Relaxed surfaces of InGaS3 (Cmc21)

Miller indices refer to the conventional cell with roughly a = 3.8 Å, b = 19.1 Å, c = 6.2 Å. A slab's termination, or an adsorbate's site, needn't be the most stable one. Unless it was free, the lattice is the bulk crystal's, which may come from another functional.

A (010) slab (6 Ga, 6 In and 18 S atoms), relaxed in r2SCAN+rVV10 with the first 10 atoms held:
30
Lattice="3.7635 0 0 0 6.1573 0 0 0 40.7071" pbc="T T F"
S 1.882 0.06 16.788
S 0 3.21 17.528
Ga 0 0.989 17.747
In 1.882 4.41 18.751
S 0 6.009 19.782
S 1.882 2.931 20.925
In 0 1.331 21.956
Ga 1.882 4.068 22.96
S 1.882 0.132 23.179
S 0 3.139 23.92
S 0 0.07 7.174
S 1.882 3.209 7.898
Ga 1.882 0.991 8.141
In 0 4.408 9.126
S 1.882 6.001 10.169
S 0 2.929 11.303
In 1.882 1.33 12.336
Ga 0 4.068 13.337
S 0 0.132 13.561
S 1.882 3.14 14.296
S 0 0.061 26.411
S 1.882 3.21 27.146
Ga 1.882 0.99 27.37
In 0 4.409 28.371
S 1.882 6.008 29.404
S 0 2.923 30.538
In 1.882 1.329 31.582
Ga 0 4.07 32.567
S 0 0.13 32.809
S 1.882 3.149 33.533
